Relaxed surfaces of EuZr3C2N2 (R-3m)

Miller indices refer to the conventional cell with roughly a = 3.3 Å, c = 33.9 Å. A slab's termination, or an adsorbate's site, needn't be the most stable one. Unless it was free, the lattice is the bulk crystal's, which may come from another functional.

A (0001) slab (16 C, 8 Eu, 16 N and 24 Zr atoms, net moment 0.9 μB), relaxed in r2SCAN:
64
Lattice="3.3393 0 0 0 5.7838 0 0 0 60.1059" pbc="T T F"
Eu 0 5.655 7.936
N 1.67 0.85 9.301
N 0 3.955 9.519
Zr 0 2.008 10.498
Zr 1.67 4.806 10.64
C 1.67 2.869 11.91
C 0 0.028 12.001
Zr 1.67 0.968 13.28
Zr 0 3.86 13.328
C 0 1.943 14.695
C 1.67 4.812 14.681
Zr 0 0.004 16.024
Zr 1.67 2.889 16.019
N 1.67 0.961 17.271
N 0 3.863 17.288
Eu 0 1.929 18.896
Eu 1.67 4.821 18.892
N 0 0.002 20.513
N 1.67 2.893 20.51
Zr 1.67 0.964 21.765
Zr 0 3.857 21.766
C 0 1.929 23.104
C 1.67 4.82 23.103
Zr 0 0.001 24.474
Zr 1.67 2.893 24.474
C 1.67 0.964 25.844
C 0 3.856 25.844
Zr 0 1.929 27.182
Zr 1.67 4.821 27.182
N 0 0 28.437
N 1.67 2.892 28.437
Eu 1.67 0.964 30.053
Eu 0 3.856 30.053
N 0 1.928 31.671
N 1.67 4.82 31.671
Zr 1.67 2.891 32.925
Zr 0 5.783 32.925
C 1.67 0.963 34.262
C 0 3.855 34.262
Zr 0 1.927 35.632
Zr 1.67 4.819 35.633
C 1.67 2.891 37.002
C 0 5.783 37.002
Zr 1.67 0.963 38.34
Zr 0 3.855 38.34
N 0 1.926 39.592
N 1.67 4.819 39.595
Eu 1.67 2.891 41.213
Eu 0 5.783 41.209
N 1.67 0.967 42.835
N 0 3.848 42.818
Zr 0 1.924 44.082
Zr 1.67 4.824 44.087
C 1.67 2.9 45.425
C 0 5.769 45.41
Zr 1.67 0.96 46.826
Zr 0 3.852 46.778
C 0 1.9 48.104
C 1.67 4.843 48.196
Zr 1.67 2.906 49.466
Zr 0 5.704 49.608
N 0 3.757 50.586
N 1.67 1.078 50.804
Eu 0 2.057 52.171

A (0001) slab (8 C, 4 Eu, 8 N and 12 Zr atoms, net moment 0.5 μB), relaxed in r2SCAN with the first 25 atoms held:
32
Lattice="3.3393 0 0 -1.6697 2.8919 0 0 0 58.4875" pbc="T T F"
C 1.67 0.964 13.062
Zr 0 1.928 14.402
N 0 0 15.655
Eu 1.67 0.964 17.273
N 0 1.928 18.891
Zr 0 0 20.144
C 1.67 0.964 21.484
Zr 0 1.928 22.854
C 0 0 24.224
Zr 1.67 0.964 25.563
N 0 1.928 26.816
Eu 0 0 28.435
N 1.67 0.964 30.053
Zr 0 1.928 31.306
C 0 0 32.645
Zr 1.67 0.964 34.015
C 0 1.928 35.385
Zr 0 0 36.725
N 1.67 0.964 37.978
Eu 0 1.928 39.596
N 0 0 41.214
Zr 1.67 0.964 42.467
C 0 1.928 43.807
Zr 0 0 45.177
C 1.67 0.964 46.547
N 0 0 8.054
Zr 1.67 0.964 8.798
C 0 1.928 10.437
Zr 0 0 11.627
Zr 0 1.928 47.849
N 0 0 49.178
Eu 1.67 0.964 50.67

A (01-15) slab (32 C, 16 Eu, 32 N and 48 Zr atoms, net moment 0.1 μB), relaxed in r2SCAN with the first 44 atoms held:
128
Lattice="3.3393 0 0 0 48.6308 0 0 0 26.0798" pbc="T T F"
C 0 0.267 11.371
C 1.67 12.424 11.371
C 0 24.582 11.371
C 1.67 36.74 11.371
Zr 0 10.784 11.712
Zr 1.67 22.942 11.712
Zr 0 35.1 11.712
Zr 1.67 47.258 11.712
C 1.67 9.144 12.054
C 0 21.302 12.054
C 1.67 33.46 12.054
C 0 45.618 12.054
Zr 0 7.533 12.408
Zr 1.67 19.69 12.408
Zr 0 31.848 12.408
Zr 1.67 44.006 12.408
N 1.67 6 12.797
N 0 18.158 12.797
N 1.67 30.316 12.797
N 0 42.473 12.797
Eu 0 4.132 13.04
Eu 1.67 16.29 13.04
Eu 0 28.448 13.04
Eu 1.67 40.605 13.04
N 1.67 2.264 13.283
N 0 14.422 13.283
N 1.67 26.58 13.283
N 0 38.737 13.283
Zr 0 0.732 13.672
Zr 1.67 12.89 13.672
Zr 0 25.047 13.672
Zr 1.67 37.205 13.672
C 0 11.278 14.026
C 1.67 23.436 14.026
C 0 35.593 14.026
C 1.67 47.751 14.026
Zr 1.67 9.638 14.367
Zr 0 21.796 14.367
Zr 1.67 33.953 14.367
Zr 0 46.111 14.367
C 0 7.998 14.709
C 1.67 20.156 14.709
C 0 32.313 14.709
C 1.67 44.471 14.709
Eu 0 30.476 7.499
Eu 1.67 42.636 7.517
N 1.67 28.867 7.995
N 0 41.009 8.001
N 1.67 4.156 8.17
N 0 16.315 8.168
Zr 0 2.995 8.445
Zr 1.67 15.151 8.445
Zr 0 27.303 8.533
Zr 1.67 39.461 8.53
C 1.67 1.229 8.828
C 0 13.392 8.825
C 1.67 25.746 8.776
C 0 37.887 8.775
Zr 1.67 11.926 9.168
Zr 0 24.096 9.168
Zr 1.67 36.262 9.165
Zr 0 48.408 9.163
C 0 34.638 9.437
C 0 10.262 9.485
C 1.67 22.51 9.453
C 1.67 46.711 9.467
Zr 1.67 33.059 9.842
Zr 0 45.207 9.844
Zr 1.67 8.72 9.874
Zr 0 20.89 9.876
N 0 31.491 9.968
N 1.67 43.599 9.986
Eu 1.67 5.373 10.108
Eu 0 17.537 10.098
N 0 7.243 10.198
N 1.67 19.448 10.171
Eu 1.67 29.669 10.363
Eu 0 41.819 10.371
N 0 3.41 10.613
N 1.67 15.573 10.61
N 0 27.722 10.591
N 1.67 39.866 10.587
Zr 1.67 1.901 11.03
Zr 0 14.062 11.034
Zr 1.67 26.191 11.076
Zr 0 38.348 11.077
Zr 1.67 6.39 15.003
Zr 0 18.546 15.004
Zr 1.67 30.676 15.046
Zr 0 42.837 15.05
N 0 4.871 15.492
N 1.67 17.015 15.489
N 0 29.165 15.47
N 1.67 41.327 15.466
Eu 1.67 2.918 15.708
Eu 0 15.069 15.716
N 0 25.29 15.909
N 1.67 37.495 15.881
Eu 1.67 27.2 15.981
Eu 0 39.364 15.972
N 0 1.139 16.094
N 1.67 13.246 16.112
Zr 0 11.679 16.238
Zr 1.67 23.847 16.204
Zr 0 36.017 16.206
Zr 1.67 48.161 16.236
C 1.67 10.099 16.643
C 0 22.228 16.627
C 1.67 34.475 16.595
C 0 46.658 16.613
Zr 0 8.475 16.915
Zr 1.67 20.642 16.912
Zr 0 32.812 16.912
Zr 1.67 44.961 16.917
C 1.67 6.851 17.305
C 0 18.992 17.304
C 1.67 31.346 17.255
C 0 43.508 17.251
Zr 1.67 17.435 17.547
Zr 0 5.277 17.55
Zr 0 29.586 17.634
Zr 1.67 41.743 17.634
N 1.67 28.423 17.911
N 0 40.582 17.909
N 1.67 3.729 18.079
N 0 15.871 18.085
Eu 0 2.102 18.563
Eu 1.67 14.262 18.581
